Relaxed point defects in HgZnSeS (R3m)

Each is one defect in a periodic cell, named by the atoms that it adds and removes. Nearby atoms may have rearranged, and its site needn't be the most stable one. Unless it was free, the lattice is the bulk crystal's, which may come from another functional.

One S vacancy (Hg12S11Se12Zn12, charge +2), loosely relaxed in r2SCAN:
47
Lattice="-8.1019 2.3388 -6.812 -2.0255 -8.1859 -6.812 -10.1274 1.1694 6.812" pbc="T T T"
Zn -10.047 -2.788 -10.173
Se -4.258 -6.702 -7.982
Se -10.203 -3.683 -7.998
Se -6.008 -3.463 -7.987
Se -14.348 -3.343 -7.95
Se -7.937 -0.332 -7.981
Hg -16.422 -4.697 -6.912
Hg -12.484 -4.624 -6.807
Hg -8.004 -4.612 -6.831
Hg -10.111 -1.398 -6.763
Hg -13.89 -1 -6.732
S -16.136 -4.655 -4.36
S -18.173 -1.121 -4.361
S -12.129 -4.688 -4.306
S -8.076 -4.668 -4.306
S -14.182 -1.173 -4.251
S -4.05 -4.595 -4.193
S -10.17 -1.276 -4.249
S -6.01 -1.211 -4.193
S -12.274 2.353 -4.247
Zn -14.131 -5.756 -3.629
Zn -10.071 -5.81 -3.633
Zn -12.221 -2.425 -3.602
Zn -16.201 -2.341 -3.616
Zn -4.006 -2.312 -3.552
Zn -14.295 1.151 -3.598
Zn -6.114 -5.832 -3.54
Zn -8.109 -2.388 -3.539
Zn -10.786 0.791 -3.418
Zn -5.427 0.884 -3.368
Se -9.943 1.276 -1.255
Se -10.373 -5.988 -1.218
Se -12.067 -2.153 -1.173
Se -13.976 1.153 -1.171
Se -6.268 1.203 -1.189
Se -8.048 -2.571 -1.139
Se -3.821 -2.195 -1.116
Hg -10.258 -3.685 -0.097
Hg -8.216 -0.315 0.002
Hg -13.99 -3.219 0.144
Hg -15.863 0.031 0.148
Hg -4.245 0.148 0.054
Hg -11.854 0.174 0.151
S -8.101 0.032 2.507
S -12.081 0.043 2.626
Zn -10.027 -1.17 3.184
Hg -10.721 0.823 5.907

One S vacancy (Hg12S11Se12Zn12, charge -2), loosely relaxed in r2SCAN:
47
Lattice="-8.1019 2.3388 -6.812 -2.0255 -8.1859 -6.812 -10.1274 1.1694 6.812" pbc="T T T"
Hg -9.796 -5.669 -11.518
Zn -10.266 -3.331 -10.652
Se -10.144 -3.427 -8.127
Se -14.242 -3.557 -8.023
Se -6.115 -3.523 -8.013
Hg -9.939 -1.046 -7.025
Hg -8.221 -4.751 -6.898
Hg -16.378 -4.679 -6.83
Hg -12.14 -4.511 -6.787
S -4.175 -4.591 -4.41
S -6.067 -1.314 -4.405
S -16.054 -4.698 -4.263
S -12.102 -4.682 -4.272
S -8.106 -4.68 -4.332
S -14.175 -1.171 -4.315
S -10.173 -1.212 -4.35
S -18.174 -1.029 -4.255
S -12.224 2.325 -4.35
Zn -5.96 0.968 -3.831
Zn -6.066 -5.828 -3.654
Zn -4.094 -2.363 -3.684
Zn -8.085 -2.337 -3.652
Zn -12.159 -2.375 -3.625
Zn -16.212 -2.341 -3.647
Zn -14.221 1.175 -3.629
Zn -14.115 -5.861 -3.478
Zn -10.052 -5.803 -3.514
Zn -10.682 0.856 -3.443
Se -6.012 1.113 -1.309
Se -8.195 -2.371 -1.21
Se -4.08 -2.355 -1.231
Se -12.172 -2.281 -1.181
Se -14.142 1.122 -1.185
Se -10.008 1.254 -1.186
Se -13.738 -6.067 -1.064
Se -10.366 -5.983 -1.111
Se -18.206 1.68 -1.061
Hg -14.249 -3.703 -0.216
Hg -16.417 0.05 -0.206
Hg -3.851 0.097 -0.201
Hg -6.123 -3.521 -0.064
Hg -10.229 -3.669 0.009
Hg -7.976 -0.064 0.007
Hg -12.06 0.056 0.048
S -8.078 0.052 2.533
S -12.139 0.004 2.556
Zn -10.098 -1.105 3.339

One S vacancy (Hg12S11Se12Zn12, charge -1, atomic moments summing to 0.5 μB), loosely relaxed in r2SCAN:
47
Lattice="-8.1019 2.3388 -6.812 -2.0255 -8.1859 -6.812 -10.1274 1.1694 6.812" pbc="T T T"
Hg -9.704 -5.605 -11.655
Zn -10.15 -3.225 -10.545
Se -10.154 -3.472 -8.085
Se -14.255 -3.557 -8.029
Se -6.123 -3.531 -8.001
Se -3.622 -7.256 -7.855
Se -8.102 0.497 -7.86
Hg -9.979 -1.053 -7.055
Hg -16.379 -4.71 -6.865
Hg -8.204 -4.738 -6.852
Hg -12.208 -4.556 -6.773
S -4.11 -4.634 -4.404
S -10.184 -1.228 -4.382
S -6.073 -1.239 -4.402
S -12.237 2.328 -4.378
S -16.041 -4.692 -4.274
S -12.101 -4.691 -4.267
S -8.089 -4.668 -4.305
S -14.185 -1.173 -4.313
S -18.163 -1.028 -4.272
Zn -6.043 -5.836 -3.655
Zn -4.11 -2.372 -3.701
Zn -8.087 -2.31 -3.66
Zn -5.833 1.011 -3.726
Zn -12.17 -2.382 -3.63
Zn -16.201 -2.34 -3.631
Zn -14.231 1.178 -3.636
Zn -14.098 -5.873 -3.463
Zn -10.05 -5.802 -3.505
Zn -10.728 0.826 -3.47
Se -6.057 1.127 -1.27
Se -8.194 -2.381 -1.22
Se -4.114 -2.371 -1.25
Se -12.189 -2.258 -1.188
Se -14.133 1.1 -1.193
Se -10.006 1.25 -1.23
Se -10.374 -5.99 -1.094
Hg -14.244 -3.709 -0.233
Hg -16.418 0.05 -0.226
Hg -3.873 0.072 -0.229
Hg -10.25 -3.649 -0.044
Hg -6.141 -3.536 -0.043
Hg -8.041 -0.102 0.024
Hg -12.031 0.077 0.061
S -8.089 0.057 2.538
S -12.147 0.001 2.565
Zn -10.104 -1.089 3.344

One Se vacancy (Hg12S12Se11Zn12, charge +2), loosely relaxed in r2SCAN:
47
Lattice="-8.1019 2.3388 -6.812 -2.0255 -8.1859 -6.812 -10.1274 1.1694 6.812" pbc="T T T"
S -10.091 -5.823 -10.945
Zn -10.138 -3.463 -10.368
Se -6.145 -3.542 -7.974
Se -14.426 -3.324 -7.984
Se -10.2 -3.423 -7.942
Hg -12.376 -4.581 -6.989
Hg -8.255 -4.772 -6.9
Hg -9.956 -1.072 -6.808
Hg -4.201 -4.639 -6.669
Hg -6.128 -1.309 -6.667
Hg -15.95 -4.907 -6.624
Hg -13.934 -1.021 -6.627
Hg -8.346 2.213 -6.549
S -12.148 -4.683 -4.364
S -8.133 -4.697 -4.331
S -10.099 -1.147 -4.263
S -12.117 2.348 -4.259
Zn -10.145 -5.859 -4.231
S -16.179 -4.676 -4.18
S -4.082 -4.686 -4.196
S -18.207 -1.154 -4.179
S -6.097 -1.198 -4.193
S -14.127 -1.144 -4.173
Zn -12.067 -2.363 -3.651
Zn -14.16 1.248 -3.658
Zn -14.117 -5.91 -3.636
Zn -6.13 -5.88 -3.618
Zn -8.159 -2.372 -3.618
Zn -4.06 -2.35 -3.602
Zn -16.145 -2.314 -3.602
Zn -6.049 1.136 -3.555
Zn -10.141 1.155 -3.526
Se -13.993 -5.749 -1.184
Se -8.077 -2.655 -1.172
Se -12.205 -2.451 -1.192
Se -3.945 -2.278 -1.161
Se -14.309 1.177 -1.197
Se -18.048 1.301 -1.186
Se -6.046 1.056 -1.131
Se -10.131 1.169 -1.106
Hg -8.142 -0.25 -0.19
Hg -12.239 -0.048 -0.087
Hg -3.89 0.095 0.012
Hg -10.204 -3.175 0.197
S -8.105 0.005 2.443
S -12.173 -0.014 2.498
Zn -10.148 -1.092 3.173

One Se vacancy (Hg12S12Se11Zn12, charge -2), relaxed in r2SCAN:
47
Lattice="-8.1019 2.3388 -6.812 -2.0255 -8.1859 -6.812 -10.1274 1.1694 6.812" pbc="T T T"
S -10.066 -5.816 -11.034
Zn -10.066 -3.49 -10.387
Se -3.795 -7.065 -7.911
Se -14.435 -3.554 -7.946
Se -6.087 -3.513 -7.915
Se -10.222 -3.379 -7.92
Se -8.011 0.254 -7.899
Hg -16.882 -4.418 -7.069
Hg -8.224 -4.751 -6.947
Hg -12.326 -4.642 -6.855
Hg -14.184 -1.17 -6.797
Hg -9.988 -1.007 -6.76
S -8.125 -4.695 -4.298
S -16.176 -4.678 -4.237
S -12.15 -4.686 -4.249
S -4.065 -4.685 -4.245
S -14.19 -1.18 -4.233
S -6.1 -1.184 -4.244
S -18.218 -1.144 -4.227
S -10.115 -1.127 -4.227
S -12.116 2.329 -4.226
Zn -10.138 -5.854 -4.086
Zn -6.07 -5.861 -3.568
Zn -16.265 -2.378 -3.567
Zn -4.082 -2.355 -3.591
Zn -12.171 -2.294 -3.554
Zn -8.12 -2.334 -3.562
Zn -10.041 1.222 -3.564
Zn -6.023 1.21 -3.574
Zn -14.234 -5.855 -3.547
Zn -14.149 1.124 -3.549
Se -8.278 -2.543 -1.126
Se -12.02 -2.383 -1.144
Se -4.052 -2.339 -1.138
Se -6.013 1.019 -1.107
Se -10.135 1.166 -1.121
Se -14.141 1.307 -1.14
Hg -10.251 -4.211 -0.215
Hg -11.528 -6.643 -0.082
Hg -14.128 -3.482 -0.023
Hg -8.163 -0.167 -0.04
Hg -16.147 0.033 -0.021
Hg -12.269 -0.074 0.067
Hg -3.837 0.04 0.058
S -12.165 -0.013 2.627
S -8.102 0.007 2.566
Zn -10.156 -1.212 3.28

One Se vacancy (Hg12S12Se11Zn12, charge -1, atomic moments summing to 0.7 μB), relaxed in r2SCAN:
47
Lattice="-8.1019 2.3388 -6.812 -2.0255 -8.1859 -6.812 -10.1274 1.1694 6.812" pbc="T T T"
S -10.076 -5.824 -11.05
Zn -10.088 -3.508 -10.38
Se -3.785 -7.076 -7.93
Se -14.439 -3.501 -7.935
Se -6.11 -3.526 -7.911
Se -10.237 -3.374 -7.912
Se -8.018 0.265 -7.932
Hg -8.26 -4.772 -6.957
Hg -16.828 -4.377 -6.997
Hg -12.351 -4.638 -6.864
Hg -9.979 -0.998 -6.751
Hg -14.121 -1.135 -6.743
S -12.152 -4.683 -4.263
S -8.133 -4.697 -4.306
S -16.196 -4.677 -4.235
S -4.072 -4.695 -4.248
S -18.23 -1.161 -4.233
S -14.177 -1.171 -4.196
S -6.105 -1.189 -4.248
S -10.114 -1.139 -4.222
S -12.118 2.335 -4.217
Zn -10.142 -5.858 -4.117
Zn -14.231 -5.855 -3.57
Zn -6.083 -5.853 -3.573
Zn -16.261 -2.371 -3.559
Zn -4.091 -2.366 -3.611
Zn -8.118 -2.344 -3.571
Zn -10.047 1.212 -3.581
Zn -6.046 1.194 -3.571
Zn -12.153 -2.312 -3.537
Zn -14.153 1.152 -3.533
Se -8.23 -2.573 -1.119
Se -12.014 -2.408 -1.113
Se -4.031 -2.326 -1.147
Se -6.015 1.003 -1.101
Se -10.119 1.174 -1.128
Se -14.168 1.325 -1.111
Hg -10.187 -4.191 -0.162
Hg -11.516 -6.642 -0.097
Hg -8.168 -0.192 -0.053
Hg -14.16 -3.504 -0.025
Hg -16.19 0.017 -0.02
Hg -12.229 -0.045 0.031
Hg -3.827 0.043 0.069
S -8.102 0.002 2.549
S -12.179 -0.012 2.589
Zn -10.164 -1.205 3.238

One Hg vacancy (Hg11S12Se12Zn12, charge -2), loosely relaxed in r2SCAN:
47
Lattice="-8.1019 2.3388 -6.812 -2.0255 -8.1859 -6.812 -10.1274 1.1694 6.812" pbc="T T T"
S -10.099 -5.839 -11.158
Zn -10.13 -3.617 -10.429
Se -14.215 -3.558 -7.979
Se -10.134 -3.409 -7.96
Se -6.057 -3.491 -7.928
Hg -4.093 -4.929 -6.938
Hg -6.324 -1.076 -6.924
Hg -9.971 -0.988 -6.888
Hg -12.146 -4.658 -6.754
Hg -8.167 -4.719 -6.832
Hg -16.385 -4.634 -6.829
S -8.079 -4.668 -4.262
S -4.036 -4.694 -4.314
S -14.168 -1.166 -4.266
S -6.092 -1.152 -4.315
S -10.113 -1.131 -4.292
S -12.114 2.334 -4.288
S -16.191 -4.676 -4.24
S -12.129 -4.661 -4.234
S -18.22 -1.165 -4.242
Zn -6.035 -5.852 -3.627
Zn -4.086 -2.356 -3.648
Zn -16.217 -2.35 -3.573
Zn -12.118 -2.318 -3.597
Zn -8.095 -2.304 -3.63
Zn -14.142 1.185 -3.598
Zn -10.009 1.237 -3.624
Zn -6.163 1.216 -3.609
Zn -14.208 -5.848 -3.475
Zn -10.067 -5.814 -3.472
Se -8.17 -2.351 -1.17
Se -4.1 -2.361 -1.194
Se -12.162 -2.334 -1.157
Se -14.184 1.152 -1.158
Se -13.771 -6.092 -1.101
Se -10.398 -6.007 -1.091
Se -5.993 1.109 -1.142
Se -10.109 1.184 -1.148
Se -18.242 1.64 -1.105
Hg -3.809 0.052 -0.061
Hg -10.181 -3.698 -0.012
Hg -6.132 -3.536 -0.002
Hg -12.175 -0.011 0.043
Hg -8.087 -0.007 0.049
S -12.16 -0.01 2.56
S -8.071 0.011 2.573
Zn -10.126 -1.202 3.334

One Hg vacancy (Hg11S12Se12Zn12, charge -1, atomic moments summing to 0.7 μB), relaxed in r2SCAN:
47
Lattice="-8.1019 2.3388 -6.812 -2.0255 -8.1859 -6.812 -10.1274 1.1694 6.812" pbc="T T T"
S -10.092 -5.834 -11.156
Zn -10.138 -3.615 -10.432
Se -14.256 -3.528 -7.972
Se -10.14 -3.382 -7.959
Se -6.072 -3.502 -7.922
Hg -4.117 -4.931 -6.932
Hg -6.328 -1.094 -6.921
Hg -9.95 -0.983 -6.857
Hg -16.371 -4.694 -6.802
Hg -12.162 -4.651 -6.778
Hg -8.2 -4.737 -6.835
Hg -14.189 -1.174 -6.787
S -12.143 -4.66 -4.251
S -8.106 -4.683 -4.261
S -4.051 -4.696 -4.311
S -14.16 -1.16 -4.255
S -6.101 -1.166 -4.309
S -10.104 -1.124 -4.281
S -12.105 2.339 -4.28
S -16.195 -4.678 -4.231
S -18.225 -1.164 -4.231
Zn -4.085 -2.357 -3.671
Zn -6.051 -5.847 -3.638
Zn -16.215 -2.347 -3.572
Zn -12.108 -2.32 -3.608
Zn -8.1 -2.321 -3.632
Zn -14.137 1.196 -3.606
Zn -9.997 1.246 -3.624
Zn -6.166 1.208 -3.612
Zn -14.202 -5.846 -3.485
Zn -10.106 -5.838 -3.541
Se -8.162 -2.402 -1.155
Se -12.182 -2.331 -1.16
Se -4.054 -2.337 -1.194
Se -14.184 1.137 -1.159
Se -13.73 -6.084 -1.101
Se -10.39 -6.005 -1.107
Se -5.97 1.091 -1.142
Se -10.103 1.186 -1.146
Se -18.209 1.675 -1.104
Hg -10.229 -3.653 0.014
Hg -8.087 -0.023 0.025
Hg -3.796 0.064 -0.035
Hg -12.154 -0.002 0.057
S -12.161 -0.011 2.567
S -8.072 0.002 2.555
Zn -10.12 -1.188 3.321

One interstitial S atom (Hg12S13Se12Zn12, charge -2), loosely relaxed in r2SCAN:
49
Lattice="-8.1019 2.3388 -6.812 -2.0255 -8.1859 -6.812 -10.1274 1.1694 6.812" pbc="T T T"
S -10.13 -5.858 -10.999
Zn -9.801 -3.575 -10.355
Se -4.111 -6.982 -7.97
Se -14.15 -3.514 -7.982
Se -8.105 -0.063 -7.972
Se -8.112 -6.824 -7.902
Se -9.96 -3.625 -7.896
Se -5.904 -3.402 -7.912
Hg -12.086 -4.714 -6.824
Hg -16.216 -4.633 -6.784
Hg -10.175 -1.277 -6.796
Hg -8.303 2.228 -6.692
Hg -3.971 -4.715 -6.605
Hg -6.085 -1.074 -6.595
Hg -7.866 -4.552 -6.487
S -12.352 -4.676 -4.284
S -6.219 -3.56 -4.33
S -10.055 -1.224 -4.258
S -14.018 -1.078 -4.298
S -12.149 2.432 -4.264
S -3.416 -4.662 -4.225
S -16.116 -4.436 -4.248
S -18.001 -1.218 -4.24
S -5.67 -0.593 -4.24
S -8.803 -5.09 -4.139
Zn -4.174 -2.418 -3.656
Zn -14.293 -5.857 -3.614
Zn -6.507 -5.718 -3.58
Zn -8.251 -2.802 -3.563
Zn -12.078 -2.33 -3.617
Zn -14.118 1.234 -3.626
Zn -10.136 1.16 -3.578
Zn -10.653 -6.149 -3.487
Zn -15.961 -2.192 -3.528
Zn -5.953 1.507 -3.547
Se -12.099 -2.369 -1.191
Se -8.091 -2.309 -1.163
Se -3.99 -2.309 -1.176
Se -10.217 1.123 -1.157
Se -14.183 1.231 -1.202
Se -10.295 -5.937 -1.049
Hg -10.088 -3.534 0.042
Hg -6.046 -3.493 -0.042
Hg -4.158 0.003 0.014
Hg -8.108 0.085 -0.017
Hg -12.302 -0.076 0.076
S -8.191 -0.171 2.528
S -12.107 0.017 2.572
Zn -10.184 -1.263 3.192

One interstitial S atom (Hg12S13Se12Zn12, charge -1, atomic moments summing to 0.7 μB), relaxed in r2SCAN:
49
Lattice="-8.1019 2.3388 -6.812 -2.0255 -8.1859 -6.812 -10.1274 1.1694 6.812" pbc="T T T"
S -10.114 -5.923 -10.974
Zn -10.056 -3.602 -10.354
Se -14.2 -3.542 -8.068
Se -4.101 -7.084 -7.973
Se -10.04 -3.621 -7.916
Se -6.097 -3.518 -7.924
Se -8.157 -0.066 -7.882
Hg -12.17 -4.725 -6.865
Hg -16.33 -4.682 -6.796
Hg -14.288 -1.308 -6.757
Hg -10.3 -1.272 -6.816
Hg -4.148 -4.782 -6.72
Hg -8.216 2.268 -6.657
Hg -8.05 -4.67 -6.484
S -5.195 -0.577 -4.518
S -6.557 -2.799 -4.422
S -12.251 -4.722 -4.299
S -16.102 -4.513 -4.276
S -10.266 -1.256 -4.259
S -12.071 2.28 -4.257
S -3.749 -4.603 -4.24
S -18.188 -1.248 -4.175
S -14.16 -1.161 -4.248
S -8.52 -5.044 -4.072
Zn -14.018 1.167 -3.654
Zn -14.207 -5.837 -3.604
Zn -12.232 -2.404 -3.593
Zn -3.725 -2.24 -3.639
Zn -10.199 1.076 -3.588
Zn -10.456 -6.124 -3.528
Zn -8.609 -2.709 -3.476
Zn -16.124 -2.293 -3.537
Zn -5.954 1.353 -3.526
Zn -6.033 -4.808 -3.413
Se -12.211 -2.437 -1.15
Se -4.139 -2.386 -1.228
Se -10.093 1.088 -1.15
Se -13.978 1.217 -1.222
Se -10.28 -5.879 -1.083
Se -8.176 -2.34 -1.087
Se -5.994 1.24 -1.1
Hg -16.084 0.099 -0.138
Hg -10.163 -3.505 0.134
Hg -12.109 -0.127 0.066
Hg -4.086 -0.141 0.104
Hg -8.009 0.053 0.057
S -8.074 -0.18 2.588
S -11.856 0.023 2.566
Zn -10.026 -1.293 3.301

One interstitial Se atom (Hg12S12Se13Zn12, charge -2), relaxed in r2SCAN:
49
Lattice="-8.1019 2.3388 -6.812 -2.0255 -8.1859 -6.812 -10.1274 1.1694 6.812" pbc="T T T"
S -10.133 -5.865 -10.965
Zn -9.817 -3.565 -10.329
Se -14.12 -3.573 -8.011
Se -4.124 -6.971 -7.938
Se -8.126 -6.788 -7.867
Se -9.922 -3.665 -7.865
Se -8.105 -0.084 -7.922
Hg -16.192 -4.628 -6.77
Hg -10.197 -1.321 -6.799
Hg -12.051 -4.722 -6.746
Hg -3.936 -4.684 -6.617
Hg -6.042 -1.069 -6.611
Hg -8.353 2.2 -6.646
Hg -7.729 -4.495 -6.518
Se -6.284 -3.584 -4.413
S -14.03 -1.077 -4.433
S -10.12 -1.214 -4.263
S -5.531 -0.608 -4.259
S -12.179 2.393 -4.268
S -12.386 -4.665 -4.236
S -3.364 -4.557 -4.23
S -16.14 -4.43 -4.241
S -18.007 -1.225 -4.237
S -8.933 -5.153 -4.109
Zn -3.913 -2.285 -3.68
Zn -14.328 -5.818 -3.583
Zn -6.704 -5.831 -3.572
Zn -8.458 -2.884 -3.571
Zn -12.156 -2.301 -3.637
Zn -15.931 -2.168 -3.609
Zn -14.129 1.166 -3.644
Zn -10.149 1.164 -3.569
Zn -5.96 1.465 -3.517
Zn -10.733 -6.19 -3.357
Se -12.073 -2.351 -1.209
Se -8.134 -2.255 -1.2
Se -3.952 -2.291 -1.198
Se -15.919 -2.173 -1.209
Se -14.154 1.243 -1.218
Se -10.194 1.139 -1.146
Se -10.325 -5.959 -0.949
Hg -6.071 -3.504 -0.254
Hg -10.072 -3.523 0.049
Hg -4.189 0.001 0.013
Hg -12.281 -0.065 0.056
Hg -8.11 0.114 0.063
S -8.19 -0.194 2.577
S -11.991 0.072 2.559
Zn -10.146 -1.3 3.246

One interstitial Hg atom (Hg13S12Se12Zn12, charge +2), relaxed in r2SCAN:
49
Lattice="-8.1019 2.3388 -6.812 -2.0255 -8.1859 -6.812 -10.1274 1.1694 6.812" pbc="T T T"
S -10.137 -5.854 -11.105
Zn -10.09 -3.504 -10.488
Se -10.102 -3.646 -8.053
Se -4.135 -6.766 -7.981
Se -14.117 -3.472 -7.99
Se -6.075 -3.501 -7.965
Se -7.927 -0.184 -7.979
Hg -16.149 -4.659 -6.807
Hg -12.178 -4.747 -6.78
Hg -8.058 -4.648 -6.704
Hg -19.988 -4.501 -6.75
Hg -10.234 -1.529 -6.69
Hg -14.487 -1.348 -6.561
S -12.148 -4.672 -4.283
S -16.21 -4.645 -4.299
S -18.205 -1.193 -4.294
S -8.098 -4.668 -4.231
S -4.035 -4.67 -4.197
S -10.122 -1.168 -4.243
S -6.063 -1.16 -4.194
S -12.156 2.35 -4.246
S -14.173 -1.168 -4.148
Zn -10.155 -5.863 -3.687
Zn -10.135 1.171 -3.651
Zn -6.048 1.199 -3.674
Zn -14.191 -5.773 -3.632
Zn -6.089 -5.829 -3.618
Zn -16.22 -2.351 -3.6
Zn -12.138 -2.364 -3.612
Zn -4.068 -2.351 -3.557
Zn -8.098 -2.347 -3.614
Zn -14.193 1.193 -3.617
Se -10.031 -5.787 -1.254
Se -12.108 -2.348 -1.175
Se -8.037 -2.297 -1.175
Hg -1.987 -1.143 -1.234
Se -14.162 1.205 -1.178
Se -10.152 1.161 -1.214
Se -6.181 1.266 -1.239
Se -4.228 -2.44 -1.088
Hg -10.071 -3.466 0.014
Hg -12.162 -0.009 0.013
Hg -8.176 0.022 0.028
Hg -4.424 0.085 0.119
Hg -14.137 -3.217 0.174
Hg -15.939 -0.1 0.177
S -8.094 0.004 2.528
S -12.141 0.006 2.562
Zn -10.066 -1.219 3.185

One interstitial Zn atom (Hg12S12Se12Zn13, charge +2), loosely relaxed in r2SCAN:
49
Lattice="-8.1019 2.3388 -6.812 -2.0255 -8.1859 -6.812 -10.1274 1.1694 6.812" pbc="T T T"
S -10.11 -5.844 -10.974
Zn -10.127 -3.513 -10.375
Se -4.05 -7.067 -7.961
Se -8.139 0.041 -7.963
Se -14.142 -3.742 -7.918
Se -10.043 -3.46 -7.931
Se -6.115 -3.523 -7.927
Hg -4.118 -4.867 -6.653
Hg -11.998 -4.641 -6.669
Hg -16.306 -4.537 -6.662
Hg -10.162 -1.151 -6.715
Hg -6.265 -1.113 -6.651
Hg -8.289 -4.78 -6.557
Hg -8.2 2.297 -6.633
S -16.184 -4.701 -4.191
S -12.108 -4.679 -4.183
S -4.039 -4.669 -4.17
S -14.179 -1.176 -4.221
S -6.063 -1.165 -4.169
S -18.244 -1.147 -4.187
S -10.118 -1.139 -4.223
S -12.125 2.325 -4.223
S -8.046 -4.651 -4.109
Zn -14.134 -5.849 -3.588
Zn -16.265 -2.378 -3.623
Zn -12.086 -2.353 -3.612
Zn -8.12 -2.285 -3.552
Zn -4.003 -2.313 -3.58
Zn -14.162 1.226 -3.613
Zn -10.126 1.168 -3.556
Zn -6.07 1.171 -3.562
Zn -6.033 -5.898 -3.549
Zn -10.08 -5.819 -3.54
Zn -14.22 -1.197 -1.827
Se -10.201 -5.881 -1.106
Se -12.167 -2.348 -1.113
Se -4.045 -2.34 -1.144
Se -8.278 -2.182 -1.108
Se -14.177 1.157 -1.114
Se -10.038 1.224 -1.126
Se -5.987 1.225 -1.119
Hg -6.241 -3.605 -0.647
Hg -4.063 -0.053 0.1
Hg -11.974 0.085 0.108
Hg -7.99 0.131 0.138
Hg -10.04 -3.654 0.155
S -12.122 0.013 2.595
S -8.075 0.046 2.628
Zn -10.098 -1.133 3.219

S in place of one Hg atom (Hg11S13Se12Zn12, charge +2), loosely relaxed in r2SCAN:
48
Lattice="-8.1019 2.3388 -6.812 -2.0255 -8.1859 -6.812 -10.1274 1.1694 6.812" pbc="T T T"
S -10.094 -5.827 -10.971
Zn -10.12 -3.579 -10.394
Se -3.872 -7.12 -8.046
Se -6.179 -3.565 -7.95
Se -14.318 -3.446 -7.964
Se -8.111 0.204 -8.044
Se -10.072 -3.313 -7.944
Hg -12.177 -4.556 -6.945
Hg -8.32 -4.806 -6.757
Hg -16.148 -4.794 -6.672
Hg -4.142 -4.61 -6.723
Hg -6.072 -1.274 -6.724
Hg -14.108 -1.121 -6.71
Hg -10.245 -1.089 -6.583
S -12.15 -4.651 -4.355
S -16.181 -4.666 -4.188
S -8.141 -4.701 -4.247
S -4.055 -4.695 -4.219
S -18.201 -1.163 -4.189
S -6.097 -1.166 -4.222
S -14.132 -1.147 -4.21
S -10.093 -1.129 -4.134
S -12.104 2.346 -4.134
Zn -14.123 -5.862 -3.788
Zn -10.185 -5.88 -3.801
Zn -4.06 -2.344 -3.659
Zn -6.105 -5.83 -3.604
Zn -12.124 -2.356 -3.613
Zn -8.101 -2.372 -3.602
Zn -16.143 -2.312 -3.597
Zn -14.185 1.197 -3.619
Zn -6.137 1.21 -3.584
Zn -10.002 1.241 -3.494
Se -10.273 -5.938 -1.253
Se -8.124 -2.496 -1.152
Se -12.2 -2.412 -1.164
Se -4.012 -2.302 -1.187
Se -14.269 1.165 -1.168
Se -5.892 1.115 -1.133
Se -10.088 1.198 -1.066
Hg -8.024 -0.089 -0.138
Hg -12.179 -0.013 -0.08
Hg -10.206 -3.421 0.141
Hg -4.034 -0.115 0.229
S -12.162 -0.007 2.484
S -8.08 -0.011 2.457
Zn -10.112 -1.121 3.028
S -10.092 1.187 6.248

S in place of one Hg atom (Hg11S13Se12Zn12, charge +1, atomic moments summing to 0.7 μB), loosely relaxed in r2SCAN:
48
Lattice="-8.1019 2.3388 -6.812 -2.0255 -8.1859 -6.812 -10.1274 1.1694 6.812" pbc="T T T"
S -10.109 -5.841 -11.022
Zn -10.117 -3.607 -10.405
Se -4.009 -7.099 -8.031
Se -14.262 -3.466 -7.968
Se -6.137 -3.539 -7.956
Se -10.103 -3.326 -7.952
Se -8.161 0.078 -8.033
Hg -12.162 -4.59 -6.884
Hg -8.279 -4.784 -6.832
Hg -16.179 -4.753 -6.696
Hg -4.131 -4.676 -6.736
Hg -6.122 -1.23 -6.735
Hg -14.138 -1.138 -6.726
Hg -10.233 -1.085 -6.577
S -12.148 -4.666 -4.307
S -8.095 -4.675 -4.307
S -16.199 -4.659 -4.21
S -4.043 -4.69 -4.226
S -18.21 -1.178 -4.212
S -6.084 -1.161 -4.228
S -14.14 -1.149 -4.219
S -10.101 -1.14 -4.126
S -12.115 2.343 -4.125
Zn -14.159 -5.849 -3.714
Zn -10.125 -5.842 -3.744
Zn -6.09 -5.819 -3.61
Zn -12.136 -2.363 -3.591
Zn -8.081 -2.367 -3.608
Zn -16.158 -2.315 -3.596
Zn -4.051 -2.341 -3.642
Zn -14.194 1.195 -3.594
Zn -6.153 1.221 -3.594
Zn -9.997 1.242 -3.496
Se -10.093 -5.835 -1.26
Se -8.119 -2.437 -1.155
Se -4.033 -2.315 -1.172
Se -14.256 1.163 -1.15
Se -12.195 -2.403 -1.148
Se -5.918 1.094 -1.141
Se -10.113 1.184 -1.067
Hg -8.046 -0.058 -0.076
Hg -12.199 -0.027 -0.039
Hg -10.189 -3.468 0.116
Hg -4.024 -0.106 0.236
S -12.155 -0.004 2.511
S -8.088 0.004 2.504
Zn -10.114 -1.152 3.096
S -10.079 1.194 6.007

S in place of one Zn atom (Hg12S13Se12Zn11, charge +1, atomic moments summing to 0.7 μB), loosely relaxed in r2SCAN:
48
Lattice="-8.1019 2.3388 -6.812 -2.0255 -8.1859 -6.812 -10.1274 1.1694 6.812" pbc="T T T"
S -10.138 -5.837 -11.103
Zn -10.125 -3.519 -10.485
Se -4.092 -6.962 -7.994
Se -10.222 -3.514 -8.036
Se -6.168 -3.475 -8.011
Se -14.253 -3.299 -8.049
Se -8.097 -0.126 -7.918
Hg -15.959 -4.741 -6.755
Hg -4.23 -4.646 -6.764
Hg -12.322 -4.531 -6.751
Hg -8.357 2.199 -6.798
Hg -8.278 -4.59 -6.701
Hg -10.119 -1.287 -6.667
Hg -13.949 -1.052 -6.622
S -18.23 -1.238 -4.354
S -16.233 -4.601 -4.28
S -3.972 -4.61 -4.276
S -12.385 -4.478 -4.316
S -7.877 -4.47 -4.32
S -12.153 2.434 -4.272
S -14.155 -1.096 -4.177
S -10.095 -1.115 -4.18
S -6 -1.064 -4.234
Zn -6.025 -5.707 -3.7
Zn -7.987 -2.28 -3.66
Zn -14.201 -5.724 -3.631
Zn -16.185 -2.3 -3.617
Zn -12.145 -2.293 -3.612
Zn -4.032 -2.295 -3.608
Zn -10.169 1.24 -3.63
Zn -6.054 1.252 -3.641
Zn -14.008 1.164 -3.478
S -10.116 -6.566 -3.421
Se -10.122 -6.192 -1.24
Se -7.977 -2.511 -1.178
Se -12.185 -2.437 -1.169
Se -3.929 -2.309 -1.158
Se -10.31 1.321 -1.18
Se -6.051 1.293 -1.193
Se -14.039 1.113 -1.06
Hg -8.222 -0.027 -0.79
Hg -10.121 -3.5 -0.096
Hg -4.133 0.006 0.024
Hg -16.112 -0.025 0.068
Hg -12.052 -0.219 0.152
S -12.121 0.032 2.627
S -8.109 -0.317 2.756
Zn -10.274 -1.328 3.284
